Relaxed crystal structures

LiCdGaS3 (Cc), relaxed in r2SCAN+rVV10:
{"group": "Cc", "cell": {"a": 11.831, "b": 6.839, "c": 6.35, "beta": 89.95}, "sites": [["Cd", "4a", 0, 0.8303, 0], ["Li", "4a", 0.1686, 0.3412, 0.0032], ["Ga", "4a", 0.8274, 0.3353, -0.0077], ["S", "4a", 0.9922, 0.8102, 0.4], ["S", "4a", 0.1779, 0.3306, 0.3772], ["S", "4a", 0.8251, 0.3507, 0.359]]}

LiCd2AlS4 (Pmn21), relaxed in r2SCAN+rVV10:
{"group": "Pmn2_1", "cell": {"a": 8.034, "b": 6.82, "c": 6.479}, "sites": [["Cd", "4b", 0.2531, 0.3226, 0], ["Li", "2a", 0, 0.8397, -0.0079], ["Al", "2a", 0, 0.1732, 0.4968], ["S", "4b", 0.2371, 0.3198, 0.3913], ["S", "2a", 0, 0.8674, 0.3651], ["S", "2a", 0, 0.1628, 0.844]]}

MgCdZnS3 (Cc), relaxed in r2SCAN+rVV10:
{"group": "Cc", "cell": {"a": 11.937, "b": 6.89, "c": 6.459, "beta": 89.9}, "sites": [["Cd", "4a", 0, 0.8277, 0], ["Mg", "4a", 0.1718, 0.3324, 0.0013], ["Zn", "4a", 0.834, 0.338, 0.0011], ["S", "4a", 0.9971, 0.8182, 0.3934], ["S", "4a", 0.1793, 0.3339, 0.3783], ["S", "4a", 0.8298, 0.3497, 0.363]]}

NaCdAlS3 (Cc), relaxed in r2SCAN+rVV10:
{"group": "Cc", "cell": {"a": 12.351, "b": 7.228, "c": 6.333, "beta": 90.26}, "sites": [["Cd", "4a", 0, 0.8376, 0], ["Na", "4a", 0.1725, 0.337, -0.0319], ["Al", "4a", 0.8327, 0.3415, -0.0078], ["S", "4a", 0.9774, 0.8261, 0.3973], ["S", "4a", 0.1799, 0.2944, 0.401], ["S", "4a", 0.8483, 0.3704, 0.3508]]}

CsYCdS3 (Cmcm), relaxed in r2SCAN+rVV10:
{"group": "Cmcm", "cell": {"a": 4.114, "b": 15.315, "c": 10.731}, "sites": [["Cs", "4c", 0, 0.7386, 0.25], ["Y", "4a", 0, 0, 0], ["Cd", "4c", 0, 0.4547, 0.25], ["S", "8f", 0, 0.3821, 0.0441], ["S", "4c", 0, 0.0544, 0.25]]}

LiCd2Zn2AlS6 (P1), relaxed in r2SCAN+rVV10:
{"group": "P1", "cell": {"a": 6.815, "b": 6.806, "c": 6.375, "alpha": 90.16, "beta": 89.82, "gamma": 120.03}, "sites": [["Al", "1a", 0, 0, 0], ["Li", "1a", 0.3293, 0.674, -0.0015], ["Zn", "1a", 0.6557, 0.3262, 0.0082], ["Zn", "1a", 0.3282, 0.0022, 0.5059], ["Cd", "1a", -0.0026, 0.3415, 0.5073], ["Cd", "1a", 0.6565, 0.671, 0.5076], ["S", "1a", 0.0148, 0.0038, 0.3566], ["S", "1a", 0.3277, 0.6915, 0.3735], ["S", "1a", 0.6415, 0.3177, 0.3718], ["S", "1a", 0.3197, 0.0181, 0.8726], ["S", "1a", 0.9793, 0.3089, 0.9031], ["S", "1a", 0.6868, 0.6746, 0.9033]]}

LiMgCd2ZnAlS6 (P1), relaxed in r2SCAN+rVV10:
{"group": "P1", "cell": {"a": 6.885, "b": 6.871, "c": 6.393, "alpha": 90.11, "beta": 89.91, "gamma": 120.02}, "sites": [["Al", "1a", 0, 0, 0], ["Li", "1a", 0.3301, 0.6744, 0.002], ["Mg", "1a", 0.6564, 0.3268, 0.0068], ["Zn", "1a", 0.3241, -0.0022, 0.5079], ["Cd", "1a", 0.0005, 0.3405, 0.5074], ["Cd", "1a", 0.6565, 0.6735, 0.5074], ["S", "1a", 0.0145, 0.0026, 0.3573], ["S", "1a", 0.3272, 0.6908, 0.3759], ["S", "1a", 0.6409, 0.3165, 0.3871], ["S", "1a", 0.3082, 0.0038, 0.8737], ["S", "1a", 0.993, 0.3118, 0.9037], ["S", "1a", 0.6844, 0.6855, 0.9039]]}

LiCd2Zn2AlS6 (P21), relaxed in r2SCAN+rVV10:
{"group": "P2_1", "cell": {"a": 7.905, "b": 6.391, "c": 10.226, "beta": 100.21}, "sites": [["Al", "2a", 0.2854, 0, 0.1142], ["Li", "2a", 0.7777, -0.0029, 0.1065], ["Zn", "2a", 0.1153, 0.005, 0.4429], ["Zn", "2a", 0.5558, 0.5014, 0.2101], ["Cd", "2a", 0.6093, 0.0047, 0.4415], ["Cd", "2a", 0.0555, 0.5043, 0.2196], ["S", "2a", 0.2943, 0.3531, 0.1141], ["S", "2a", 0.7677, 0.3777, 0.0962], ["S", "2a", 0.0996, 0.3675, 0.4546], ["S", "2a", 0.6239, 0.3992, 0.4326], ["S", "2a", 0.5422, 0.8673, 0.2068], ["S", "2a", 0.0693, 0.9011, 0.2195]]}

LiCd2Zn2AlS6 (I-42d), relaxed in r2SCAN+rVV10:
{"group": "I-42d", "cell": {"a": 5.61, "c": 32.197}, "sites": [["Li", "4a", 0, 0, 0], ["Al", "4b", 0, 0, 0.5], ["Cd", "8c", 0, 0, 0.3319], ["Zn", "8c", 0, 0, 0.1684], ["S", "8d", 0.2184, 0.25, 0.125], ["S", "16e", 0.7524, 0.2772, 0.0383]]}
